Relaxed surfaces of BeCu7Sc4 (P-3m1)

Miller indices refer to the conventional cell with roughly a = 5.0 Å, c = 8.1 Å. A slab's termination, or an adsorbate's site, needn't be the most stable one. Unless it was free, the lattice is the bulk crystal's, which may come from another functional.

A (10-10) slab (3 Be, 21 Cu and 12 Sc atoms), relaxed in r2SCAN:
36
Lattice="5.0105 0 0 0 7.9836 0 0 0 26.4712" pbc="T T F"
Sc 0 4.408 7.495
Cu 2.505 6.086 7.51
Sc 0 7.617 7.456
Cu 1.232 1.942 8.325
Cu 3.778 1.942 8.325
Be 2.505 0.001 8.902
Cu 2.505 3.999 8.893
Cu 1.228 6.05 9.585
Cu 3.782 6.05 9.585
Sc 0 3.558 10.333
Sc 0 0.44 10.358
Cu 2.505 1.942 10.408
Sc 2.505 4.429 11.77
Cu 0 6.035 11.783
Sc 2.505 7.51 11.791
Cu 1.245 1.943 12.529
Cu 3.765 1.943 12.529
Be 0 0 13.236
Cu 0 3.992 13.236
Cu 1.245 6.041 13.942
Cu 3.765 6.041 13.942
Sc 2.505 0.473 14.68
Cu 0 1.949 14.688
Sc 2.505 3.555 14.701
Sc 0 4.425 16.139
Cu 2.505 6.042 16.063
Sc 0 7.544 16.113
Cu 1.228 1.933 16.887
Cu 3.782 1.933 16.887
Cu 2.505 3.984 17.578
Be 2.505 7.982 17.569
Cu 1.232 6.042 18.146
Cu 3.778 6.042 18.146
Sc 0 0.366 19.016
Cu 2.505 1.897 18.962
Sc 0 3.576 18.976

A (0001) slab (2 Be, 14 Cu and 8 Sc atoms), relaxed in r2SCAN with the first 8 atoms held:
24
Lattice="5.0105 0 0 -2.5052 4.3392 0 0 0 29.2419" pbc="T T F"
Sc 0 2.893 12.959
Cu 0 0 13.383
Sc 2.505 1.446 13.808
Cu 0 1.442 15.434
Cu -1.256 3.618 15.434
Cu 1.256 3.618 15.434
Sc 2.505 1.446 16.917
Be 0 0 17.375
Cu 0 1.455 7.618
Cu -1.246 3.612 7.618
Cu 1.246 3.612 7.618
Sc 2.505 1.446 8.848
Be 0 0 9.434
Sc 0 2.893 9.934
Cu 1.252 0.723 11.324
Cu 3.758 0.723 11.324
Cu 2.505 2.893 11.324
Sc 0 2.893 17.778
Cu 1.254 0.724 19.325
Cu 3.757 0.724 19.325
Cu 2.505 2.892 19.325
Sc 0 2.893 20.752
Cu 0 0 21.401
Sc 2.505 1.446 21.8

A (10-12) slab (4 Be, 28 Cu and 16 Sc atoms), relaxed in r2SCAN:
48
Lattice="5.0105 0 0 0 11.792 0 0 0 26.346" pbc="T T F"
Sc 0 3.003 7.633
Cu 1.264 0.492 8.057
Cu 3.747 0.492 8.057
Sc 2.505 9.582 8.231
Cu 0 5.692 8.408
Cu 0 8.061 8.748
Be 2.505 2.245 8.892
Sc 2.505 6.555 9.263
Cu 0 10.546 9.28
Cu 1.26 4.025 9.72
Cu 3.751 4.025 9.72
Sc 0 1.472 10.213
Sc 2.505 11.577 10.402
Cu 1.267 8.965 10.71
Cu 3.744 8.965 10.71
Sc 0 6.435 10.992
Cu 2.505 2.468 11.26
Cu 2.505 4.954 11.673
Be 0 10.746 11.681
Cu 2.505 7.377 12.186
Sc 0 3.708 12.348
Cu 1.239 0.818 12.68
Cu 3.771 0.818 12.68
Sc 2.505 10.051 12.98
Sc 0 8.377 13.366
Cu 1.266 5.817 13.666
Cu 3.745 5.817 13.666
Sc 2.505 2.927 13.998
Cu 0 11.05 14.16
Cu 0 1.681 14.673
Be 2.505 7.681 14.665
Cu 0 4.167 15.086
Sc 2.505 0.201 15.354
Cu 1.238 9.462 15.636
Cu 3.772 9.462 15.636
Sc 0 6.85 15.944
Sc 2.505 5.163 16.133
Cu 1.245 2.61 16.626
Cu 3.765 2.61 16.626
Sc 0 0.08 17.083
Cu 2.505 7.881 17.066
Be 0 4.39 17.453
Cu 2.505 10.366 17.598
Cu 2.505 0.943 17.938
Sc 0 8.846 18.114
Cu 1.241 6.144 18.289
Cu 3.769 6.144 18.289
Sc 2.505 3.632 18.713

A (10-11) slab (6 Be, 42 Cu and 24 Sc atoms), relaxed in r2SCAN:
72
Lattice="5.0105 0 0 0 18.1732 0 0 0 26.3374" pbc="T T F"
Cu 0 3.524 7.729
Cu 0 1.147 7.917
Sc 0 16.41 7.95
Sc 2.505 7.37 8.021
Cu 2.505 10.376 8.044
Sc 2.505 2.435 8.428
Sc 0 11.549 8.567
Cu 1.248 5.094 9.09
Cu 3.762 5.094 9.09
Cu 1.283 14.071 9.104
Cu 3.727 14.071 9.104
Be 2.505 16.096 9.405
Be 0 7.056 9.476
Cu 1.268 18.094 9.592
Cu 3.742 18.094 9.592
Cu 1.235 9.055 9.667
Cu 3.776 9.055 9.667
Sc 0 2.557 10.198
Sc 2.505 11.624 10.323
Sc 0 15.754 10.779
Cu 2.505 3.93 10.925
Sc 2.505 6.752 10.88
Cu 0 12.974 10.966
Cu 2.505 1.439 11.168
Cu 0 10.519 11.269
Cu 2.505 17.125 11.548
Cu 0 8.063 11.641
Sc 0 5.247 11.71
Sc 2.505 14.324 11.715
Sc 0 0.321 12.253
Sc 2.505 9.435 12.387
Cu 1.259 2.885 12.819
Cu 3.751 2.885 12.819
Cu 1.241 11.975 12.899
Cu 3.77 11.975 12.899
Be 2.505 4.942 13.169
Be 0 14.029 13.169
Cu 1.241 16.083 13.438
Cu 3.77 16.083 13.438
Cu 1.259 7 13.519
Cu 3.751 7 13.519
Sc 2.505 0.45 13.95
Sc 0 9.564 14.084
Sc 0 4.638 14.628
Sc 2.505 13.733 14.622
Cu 0 1.821 14.696
Cu 2.505 10.933 14.789
Cu 0 17.538 15.069
Cu 2.505 8.446 15.169
Cu 2.505 5.954 15.412
Cu 0 15.084 15.371
Sc 2.505 3.133 15.457
Sc 0 12.304 15.559
Sc 2.505 16.434 16.015
Sc 0 7.328 16.139
Cu 1.235 0.83 16.67
Cu 3.776 0.83 16.67
Cu 1.268 9.963 16.745
Cu 3.742 9.963 16.745
Be 0 2.829 16.861
Be 2.505 11.962 16.933
Cu 1.248 4.791 17.247
Cu 3.762 4.791 17.247
Cu 1.283 13.987 17.234
Cu 3.727 13.987 17.234
Sc 0 16.509 17.77
Sc 2.505 7.45 17.909
Sc 2.505 2.515 18.316
Cu 2.505 17.682 18.293
Cu 0 8.738 18.42
Sc 0 11.648 18.388
Cu 0 6.361 18.608

A (01-12) slab (4 Be, 28 Cu and 16 Sc atoms), relaxed in r2SCAN:
48
Lattice="5.0105 0 0 0 11.792 0 0 0 26.2972" pbc="T T F"
Sc 0 4.997 7.667
Cu 1.24 7.725 7.986
Cu 3.771 7.725 7.986
Sc 2.505 10.36 8.134
Cu 0 2.262 8.464
Be 0 0.027 8.833
Cu 2.505 5.822 8.761
Cu 0 9.494 9.133
Sc 2.505 1.502 9.302
Cu 1.251 3.977 9.807
Cu 3.76 3.977 9.807
Sc 0 6.639 10.142
Sc 2.505 8.328 10.349
Cu 1.275 11.031 10.613
Cu 3.735 11.031 10.613
Sc 0 1.769 11.057
Cu 2.505 5.56 11.264
Cu 0 9.143 11.644
Be 2.505 3.168 11.695
Cu 2.505 0.814 12.126
Sc 0 4.503 12.353
Cu 1.243 7.202 12.687
Cu 3.767 7.202 12.687
Sc 2.505 9.868 12.95
Sc 0 11.504 13.347
Cu 1.262 2.378 13.611
Cu 3.749 2.378 13.611
Sc 2.505 5.077 13.944
Cu 0 8.767 14.171
Be 0 6.412 14.602
Cu 2.505 0.437 14.653
Cu 0 4.02 15.033
Sc 2.505 7.811 15.24
Cu 1.23 10.341 15.684
Cu 3.781 10.341 15.684
Sc 0 1.252 15.948
Sc 2.505 2.941 16.155
Cu 1.254 5.603 16.49
Cu 3.756 5.603 16.49
Sc 0 8.078 16.995
Cu 2.505 0.086 17.164
Cu 0 3.758 17.536
Be 2.505 9.554 17.465
Cu 2.505 7.318 17.833
Sc 0 11.012 18.163
Cu 1.266 1.855 18.311
Cu 3.745 1.855 18.311
Sc 2.505 4.583 18.63

A (11-22) slab (5 Be, 35 Cu and 20 Sc atoms), relaxed in r2SCAN:
60
Lattice="8.6784 0 0 0 9.4256 0 0 0 25.5675" pbc="T T F"
Cu 2.854 0.312 7.742
Sc 5.833 6.376 8.311
Sc 7.216 1.625 8.401
Cu 0.679 9.074 8.546
Sc 1.56 2.585 8.643
Sc 2.756 7.096 8.613
Cu 4.975 9.064 8.617
Cu 4.361 2.017 8.657
Cu 3.662 4.515 8.727
Cu 8.067 4.543 8.683
Be 8.57 6.814 8.791
Cu 5.818 3.769 9.625
Cu 7.181 8.432 9.559
Sc 2.788 0.307 10.384
Sc 1.454 5.066 10.45
Cu 8.648 0.732 10.643
Cu 5.038 7.702 10.621
Cu 3.602 3.115 10.728
Cu 7.981 3.096 10.67
Be 4.352 5.472 10.665
Cu 0.734 7.752 10.661
Sc 5.732 1.105 10.948
Sc 7.198 5.796 10.919
Cu 1.438 2.456 11.739
Cu 2.892 7.091 11.69
Sc 5.787 3.714 12.542
Sc 7.246 8.43 12.479
Cu 3.611 1.778 12.813
Cu 7.955 1.787 12.8
Be 0 4.099 12.784
Cu 0.723 6.41 12.768
Cu 5.068 6.419 12.754
Cu 4.339 8.812 12.784
Sc 2.891 4.483 13.025
Sc 1.432 9.193 13.088
Cu 7.24 5.741 13.828
Cu 5.786 1.106 13.877
Sc 1.481 2.402 14.649
Sc 2.946 7.092 14.62
Cu 5.076 5.082 14.84
Cu 7.944 0.445 14.906
Cu 3.64 0.495 14.946
Be 4.326 2.725 14.902
Cu 0.697 5.102 14.897
Cu 0.031 7.465 14.924
Sc 7.224 3.132 15.118
Sc 5.89 7.89 15.184
Cu 2.86 4.429 15.942
Cu 1.497 9.191 16.008
Be 0.109 1.383 16.777
Cu 5.016 3.682 16.84
Cu 0.611 3.654 16.885
Sc 7.118 5.613 16.924
Cu 4.318 6.18 16.91
Sc 5.922 1.102 16.954
Cu 8 8.549 17.021
Cu 3.704 8.559 16.951
Sc 1.463 6.572 17.167
Sc 2.845 1.821 17.256
Cu 5.824 7.885 17.825

A (01-13) slab (5 Be, 35 Cu and 20 Sc atoms), relaxed in r2SCAN with the first 19 atoms held:
60
Lattice="5.0105 0 0 -2.5052 15.2707 0 0 0 26.0095" pbc="T T F"
Cu 1.256 4.099 11.089
Cu 3.754 4.099 11.089
Sc 2.505 1.472 11.219
Cu 2.505 13.026 11.754
Cu 0 9.485 11.987
Cu 2.505 5.944 12.22
Sc 0 2.227 12.756
Cu -1.256 14.87 12.885
Cu 1.256 14.87 12.885
Be 2.505 3.699 13.121
Sc 2.505 10.496 13.105
Sc 0 12.173 13.137
Cu -1.249 7.798 13.358
Cu 1.249 7.798 13.358
Sc 0 5.171 13.487
Cu 2.505 1.454 14.022
Cu 2.505 13.184 14.256
Cu 0 9.643 14.489
Sc 2.505 5.925 15.024
Cu 0 2.226 7.617
Cu 0 13.76 7.925
Sc 2.505 10.058 8.298
Sc 2.505 2.905 8.593
Sc 0 4.834 8.62
Cu 1.254 7.487 8.631
Cu 3.756 7.487 8.631
Be 0 11.623 8.701
Cu 1.253 0.406 8.9
Cu 3.757 0.406 8.9
Sc 2.505 13.092 8.895
Cu 0 9.396 9.445
Cu 2.505 5.653 9.599
Cu 0 2.259 10.014
Sc 0 13.775 10.515
Cu -1.267 11.172 10.604
Cu 1.267 11.172 10.604
Sc 0 6.749 10.917
Sc 2.505 8.474 10.884
Be 2.505 15.25 10.86
Cu 1.262 3.318 15.176
Cu 3.748 3.318 15.176
Sc 0 0.622 15.296
Be 0 7.406 15.358
Sc 0 14.194 15.358
Cu -1.239 11.503 15.636
Cu 1.239 11.503 15.636
Sc 2.505 8.887 15.719
Cu 0 5.104 16.437
Cu 2.505 1.755 16.658
Cu 2.505 13.28 16.794
Cu 1.248 7.03 17.289
Cu 3.762 7.03 17.289
Sc 0 9.62 17.332
Sc 0 2.532 17.542
Be 2.505 11.068 17.542
Sc 2.505 4.53 17.589
Cu -1.247 15.181 17.605
Cu 1.247 15.181 17.605
Sc 0 12.628 17.961
Cu 2.505 8.936 18.3

A (01-11) slab (6 Be, 42 Cu and 24 Sc atoms), relaxed in r2SCAN:
72
Lattice="9.4256 0 0 2.6635 9.6605 0 0 0 26.3374" pbc="T T F"
Be 9.356 0.024 7.822
Sc 6.329 3.408 8.024
Cu 3.527 4.215 7.982
Sc 7.699 8.316 8.046
Cu 4.786 9.09 7.963
Sc 1.698 2.148 8.485
Sc 3.044 6.944 8.458
Cu 8.387 1.609 9.023
Cu 10.387 8.809 9.031
Cu 9.04 4.02 9.121
Cu 9.714 6.394 9.13
Cu 6.046 0.926 9.396
Cu 7.352 5.778 9.361
Cu 3.648 0.309 9.694
Cu 4.312 2.686 9.72
Cu 4.989 5.133 9.709
Cu 5.648 7.54 9.682
Sc 3.554 9.393 10.218
Sc 2.264 4.594 10.258
Sc 6.985 3.299 10.839
Cu 9.798 2.499 10.919
Cu 11.144 7.318 10.921
Sc 8.37 8.064 10.882
Be 2.631 1.877 11.246
Be 3.99 6.695 11.231
Cu 4.942 1.224 11.638
Cu 6.284 6.076 11.622
Sc 7.731 0.517 11.696
Sc 9.083 5.247 11.698
Sc 4.372 3.968 12.329
Sc 5.714 8.844 12.279
Cu 1.01 1.024 12.821
Cu 1.678 3.431 12.833
Cu 2.364 5.846 12.831
Cu 3.025 8.257 12.818
Cu 8.694 2.803 13.173
Cu 10.054 7.621 13.164
Cu 6.297 2.167 13.519
Cu 6.958 4.577 13.507
Cu 7.644 6.992 13.504
Cu 8.312 9.399 13.516
Sc 4.95 6.455 14.009
Sc 3.608 1.58 14.058
Sc 8.353 0.246 14.642
Sc 9.664 5.176 14.64
Cu 3.038 4.348 14.716
Cu 4.38 9.199 14.699
Be 5.332 3.729 15.106
Be 6.691 8.547 15.091
Cu 7.603 3.105 15.417
Cu 8.95 7.925 15.418
Sc 0.952 2.36 15.456
Sc 2.337 7.125 15.498
Sc 5.768 1.03 16.12
Sc 7.058 5.83 16.079
Cu 3.011 0.454 16.644
Cu 4.333 5.291 16.629
Cu 5.011 7.738 16.618
Cu 3.674 2.883 16.656
Cu 3.276 9.497 16.941
Cu 1.97 4.646 16.976
Cu 9.034 4.029 17.208
Cu 9.708 6.403 17.216
Cu 8.361 1.615 17.307
Cu 10.361 8.814 17.315
Sc 6.278 3.479 17.879
Sc 7.624 8.275 17.852
Sc 1.623 2.108 18.291
Sc 2.994 7.015 18.313
Cu 4.536 1.333 18.374
Cu 5.795 6.208 18.356
Be 6.728 0.739 18.516

A (10-13) slab (5 Be, 35 Cu and 20 Sc atoms), relaxed in r2SCAN with the first 19 atoms held:
60
Lattice="5.0105 0 0 2.5052 15.2707 0 0 0 26.102" pbc="T T F"
Cu 3.761 13.202 10.997
Cu 6.26 13.202 10.997
Sc 2.505 0.632 11.247
Cu 5.01 4.388 11.846
Be 2.505 7.873 11.987
Cu 5.01 11.357 12.128
Sc 2.505 15.114 12.727
Cu 1.249 2.544 12.978
Cu 3.761 2.544 12.978
Sc 2.505 5.167 13.109
Sc 5.01 6.879 13.134
Cu 5.01 13.659 13.121
Cu 3.754 9.503 13.265
Cu 6.267 9.503 13.265
Sc 2.505 12.204 13.515
Cu 2.505 0.689 14.115
Be 5.01 4.174 14.256
Cu 2.505 7.658 14.396
Sc 5.01 11.415 14.996
Be 5.01 0.036 7.806
Cu 2.505 3.437 7.851
Sc 5.01 7.31 8.368
Cu 2.505 5.717 8.591
Sc 2.505 12.522 8.572
Sc 5.01 14.395 8.558
Cu 3.778 9.959 8.667
Cu 6.242 9.959 8.667
Cu 1.268 1.591 8.791
Cu 3.742 1.591 8.791
Sc 5.01 4.199 8.823
Cu 2.505 8.052 9.57
Be 5.01 11.639 9.686
Cu 2.505 15.02 9.947
Sc 2.505 3.644 10.492
Cu 1.24 6.243 10.689
Cu 3.77 6.243 10.689
Cu 5.01 2.101 10.849
Sc 5.01 8.884 10.888
Sc 2.505 10.62 10.913
Sc 5.01 1.432 15.307
Cu 3.771 14.095 15.289
Cu 6.25 14.095 15.289
Sc 2.505 3.169 15.355
Cu 2.505 9.971 15.364
Cu 1.262 5.798 15.554
Cu 3.748 5.798 15.554
Sc 5.01 8.458 15.766
Cu 2.505 12.298 16.498
Be 2.505 0.396 16.568
Cu 5.01 3.98 16.667
Sc 2.505 7.738 17.354
Cu 3.771 10.392 17.387
Cu 6.25 10.392 17.387
Cu 1.278 2.09 17.568
Cu 3.733 2.09 17.568
Cu 5.01 6.292 17.649
Sc 5.01 12.856 17.612
Sc 2.505 14.855 17.618
Sc 2.505 4.693 17.922
Cu 5.01 8.56 18.388

A (20-21) slab (5 Be, 35 Cu and 20 Sc atoms), relaxed in r2SCAN with the first 23 atoms held:
60
Lattice="5.0105 0 0 2.5052 16.5463 0 0 0 25.028" pbc="T T F"
Cu 2.505 10.418 10.828
Sc 5.01 6.629 11.297
Sc 2.505 2.366 11.637
Cu 2.505 8.062 11.682
Cu 3.754 16.333 11.688
Cu 6.267 16.333 11.688
Be 2.505 14.27 11.875
Cu 5.01 3.933 12.067
Sc 5.01 9.629 12.112
Cu 3.754 12.208 12.062
Cu 6.267 12.208 12.062
Sc 2.505 5.366 12.453
Cu 5.01 1.576 12.922
Sc 5.01 14.333 13.391
Sc 2.505 10.07 13.731
Cu 1.249 7.491 13.782
Cu 3.761 7.491 13.782
Cu 2.505 15.766 13.776
Be 5.01 5.428 13.969
Sc 2.505 0.787 14.206
Cu 1.249 3.365 14.155
Cu 3.761 3.365 14.155
Cu 5.01 11.637 14.161
Sc 5.01 3.586 7.554
Cu 1.218 0.923 7.666
Cu 3.792 0.923 7.666
Cu 5.01 9.596 7.714
Be 5.01 15.419 7.829
Cu 2.505 5.117 7.964
Sc 2.505 10.736 7.962
Cu 3.823 13.334 7.986
Cu 6.198 13.334 7.986
Sc 5.01 6.702 8.22
Cu 2.505 2.738 8.749
Sc 2.505 15.438 9.065
Cu 2.505 0.337 9.634
Cu 3.744 8.643 9.601
Cu 6.277 8.643 9.601
Sc 5.01 11.291 9.649
Be 2.505 6.586 9.787
Sc 5.01 1.87 10.012
Cu 1.23 4.533 9.954
Cu 3.781 4.533 9.954
Cu 2.505 12.748 9.972
Sc 5.01 14.26 10.393
Sc 2.505 13.065 14.553
Cu 5.01 9.27 15.052
Sc 2.505 5.528 15.407
Cu 5.01 6.863 15.83
Sc 5.01 1.105 15.899
Cu 3.77 15.111 15.867
Cu 6.251 15.111 15.867
Be 5.01 13.114 16.012
Cu 2.505 2.827 16.239
Cu 3.737 11.127 16.166
Cu 6.284 11.127 16.166
Sc 2.505 8.579 16.328
Sc 5.01 4.24 16.565
Cu 2.505 0.451 16.834
Sc 2.505 13.207 17.425

A (01-13) slab (10 Be, 70 Cu and 40 Sc atoms), relaxed in r2SCAN:
120
Lattice="5.0105 0 0 0 30.5414 0 0 0 26.2427" pbc="T T F"
Cu 0 2.196 7.629
Cu 2.505 29.041 7.925
Cu 0 13.752 7.951
Sc 2.505 10.051 8.284
Sc 0 25.336 8.278
Sc 0 4.827 8.58
Cu 1.252 7.483 8.622
Cu 3.758 7.483 8.622
Cu 1.253 22.766 8.637
Cu 3.757 22.766 8.637
Sc 2.505 2.882 8.662
Be 0 11.609 8.695
Sc 0 18.127 8.739
Sc 2.505 20.139 8.667
Be 2.505 26.903 8.69
Cu 1.255 0.394 8.932
Cu 3.755 0.394 8.932
Sc 2.505 13.068 8.908
Sc 0 28.369 8.889
Cu 1.256 15.639 8.994
Cu 3.754 15.639 8.994
Cu 0 9.393 9.428
Cu 2.505 24.683 9.422
Cu 0 20.91 9.55
Cu 2.505 5.641 9.557
Cu 2.505 17.56 9.821
Cu 0 2.239 10.019
Sc 0 13.775 10.533
Sc 2.505 29.044 10.522
Cu 1.269 11.172 10.598
Cu 3.741 11.172 10.598
Cu 1.235 26.459 10.59
Cu 3.775 26.459 10.59
Sc 0 6.71 10.914
Sc 2.505 8.468 10.875
Be 2.505 15.26 10.921
Sc 0 23.755 10.857
Be 0 30.52 10.886
Sc 2.505 22.017 10.963
Cu 1.264 4.08 11.054
Cu 3.747 4.08 11.054
Cu 1.242 19.35 11.053
Cu 3.768 19.35 11.053
Sc 2.505 1.434 11.32
Sc 0 16.709 11.341
Cu 2.505 13.02 11.768
Cu 0 28.3 11.764
Cu 0 9.504 11.949
Cu 2.505 24.788 11.944
Cu 2.505 5.916 12.164
Cu 0 21.188 12.161
Sc 0 2.264 12.722
Sc 2.505 17.546 12.678
Cu 1.263 14.862 12.925
Cu 3.747 14.862 12.925
Cu 1.242 30.138 12.923
Cu 3.769 30.138 12.923
Be 2.505 3.699 13.121
Sc 2.505 10.497 13.113
Sc 0 12.172 13.139
Be 0 18.97 13.121
Sc 0 25.767 13.104
Sc 2.505 27.443 13.13
Cu 1.242 7.801 13.32
Cu 3.769 7.801 13.32
Cu 1.263 23.077 13.317
Cu 3.747 23.077 13.317
Sc 0 5.134 13.52
Sc 2.505 20.393 13.565
Cu 2.505 1.482 14.079
Cu 0 16.751 14.082
Cu 2.505 13.151 14.299
Cu 0 28.436 14.294
Cu 0 9.639 14.479
Cu 2.505 24.919 14.474
Sc 2.505 5.964 14.923
Sc 0 21.23 14.902
Cu 1.264 3.318 15.188
Cu 3.747 3.318 15.188
Cu 1.242 18.589 15.19
Cu 3.768 18.589 15.19
Sc 0 0.688 15.328
Sc 2.505 15.923 15.28
Be 2.505 22.68 15.322
Be 0 7.419 15.357
Sc 0 14.184 15.386
Sc 2.505 29.471 15.367
Cu 1.269 26.767 15.645
Cu 3.741 26.767 15.645
Sc 2.505 8.895 15.721
Cu 1.235 11.48 15.653
Cu 3.775 11.48 15.653
Sc 0 24.164 15.71
Cu 0 5.159 16.223
Cu 2.505 20.38 16.422
Cu 2.505 1.757 16.686
Cu 0 17.029 16.693
Cu 2.505 13.257 16.821
Cu 0 28.546 16.814
Cu 1.256 22.3 17.249
Cu 3.754 22.3 17.249
Cu 1.255 7.004 17.311
Cu 3.755 7.004 17.311
Sc 2.505 24.872 17.334
Sc 0 9.57 17.354
Sc 0 19.813 17.504
Be 0 26.331 17.547
Sc 2.505 4.516 17.581
Be 2.505 11.036 17.553
Cu 1.253 15.174 17.606
Cu 3.757 15.174 17.606
Sc 2.505 17.8 17.576
Cu 1.252 30.457 17.62
Cu 3.758 30.457 17.62
Sc 0 2.57 17.663
Sc 0 12.603 17.965
Sc 2.505 27.889 17.959
Cu 2.505 8.898 18.317
Cu 0 24.187 18.291
Cu 0 5.202 18.614

A (10-13) slab (10 Be, 70 Cu and 40 Sc atoms), relaxed in r2SCAN:
120
Lattice="10.0209 0 0 2.5052 15.2707 0 0 0 26.2427" pbc="T T F"
Be 10.02 0.069 7.814
Cu 2.491 3.476 7.837
Cu 7.529 3.471 7.832
Sc 10.015 7.318 8.36
Sc 5.014 7.373 8.355
Cu 7.512 5.745 8.572
Cu 2.507 5.753 8.582
Sc 7.518 12.425 8.62
Sc 2.501 12.562 8.573
Sc 5.067 14.461 8.605
Sc 9.964 14.46 8.609
Cu 8.799 9.946 8.689
Cu 3.766 9.993 8.685
Cu 6.232 9.954 8.699
Cu 11.263 9.985 8.676
Cu 1.27 1.618 8.774
Cu 8.751 1.618 8.774
Sc 5.006 4.302 8.752
Cu 3.743 1.666 8.858
Cu 6.277 1.666 8.857
Sc 10.024 4.21 8.891
Cu 2.501 8.077 9.575
Cu 7.519 8.064 9.569
Be 10.015 11.65 9.675
Be 5.015 11.653 9.679
Cu 7.515 15.025 9.713
Cu 2.505 15.032 9.954
Sc 2.587 3.641 10.475
Sc 7.431 3.654 10.466
Cu 8.777 6.246 10.676
Cu 1.244 6.252 10.684
Cu 3.77 6.261 10.679
Cu 6.248 6.256 10.672
Cu 5.012 2.092 10.849
Cu 10.021 2.114 10.846
Sc 4.983 8.909 10.908
Sc 10.046 8.899 10.889
Sc 2.5 10.681 10.948
Cu 6.249 13.238 10.937
Cu 8.782 13.236 10.938
Sc 7.519 10.601 10.965
Cu 3.778 13.208 10.978
Cu 11.251 13.208 10.977
Sc 2.395 0.674 11.279
Sc 7.624 0.681 11.281
Cu 5.009 4.399 11.82
Cu 10.022 4.394 11.815
Be 7.514 7.838 11.949
Be 2.506 7.863 11.979
Cu 5.023 11.385 12.143
Cu 10.008 11.383 12.143
Sc 7.515 15.161 12.569
Sc 2.504 14.985 12.782
Cu 6.257 2.55 12.961
Cu 1.239 2.57 12.967
Cu 3.764 2.55 12.958
Cu 8.784 2.569 12.969
Sc 2.479 5.2 13.131
Sc 7.542 5.168 13.139
Sc 5.037 6.847 13.111
Sc 9.995 6.878 13.104
Cu 5.01 13.659 13.121
Cu 10.021 13.659 13.121
Cu 3.752 9.497 13.284
Cu 6.276 9.477 13.276
Cu 8.753 9.477 13.273
Cu 11.279 9.497 13.282
Sc 7.517 12.333 13.461
Sc 2.506 12.156 13.674
Cu 2.493 0.661 14.1
Cu 7.529 0.664 14.1
Be 5.01 4.184 14.263
Be 10.023 4.209 14.294
Cu 2.506 7.648 14.423
Cu 7.514 7.653 14.428
Sc 5.12 11.373 14.964
Sc 9.912 11.366 14.962
Sc 5.015 1.366 15.295
Sc 10.017 1.445 15.278
Sc 2.533 3.137 15.335
Cu 3.772 14.079 15.305
Cu 6.243 14.11 15.265
Cu 8.791 14.109 15.266
Cu 11.26 14.081 15.305
Sc 7.49 3.148 15.354
Cu 7.516 9.933 15.397
Cu 2.504 9.954 15.394
Cu 1.268 5.79 15.571
Cu 3.746 5.786 15.563
Cu 6.272 5.795 15.559
Cu 8.759 5.8 15.566
Sc 4.928 8.405 15.768
Sc 10.105 8.393 15.776
Cu 7.516 12.285 16.289
Cu 2.506 12.293 16.529
Be 2.5 0.394 16.564
Be 7.522 0.397 16.568
Cu 5.015 3.97 16.667
Cu 10.018 3.983 16.674
Sc 7.513 7.836 17.352
Cu 3.773 10.38 17.385
Cu 11.26 10.381 17.385
Cu 1.283 2.092 17.544
Sc 2.51 7.744 17.49
Cu 6.246 10.429 17.469
Cu 8.785 10.429 17.469
Cu 3.749 2.054 17.558
Cu 6.274 2.062 17.567
Cu 8.738 2.101 17.554
Sc 4.954 12.857 17.637
Sc 10.078 12.857 17.633
Sc 2.503 14.892 17.623
Cu 5.009 6.293 17.66
Cu 10.025 6.302 17.671
Sc 7.52 14.755 17.67
Sc 2.501 4.674 17.887
Sc 7.522 4.728 17.883
Cu 5.025 8.57 18.406
Cu 10.008 8.576 18.411
Be 7.517 11.977 18.428
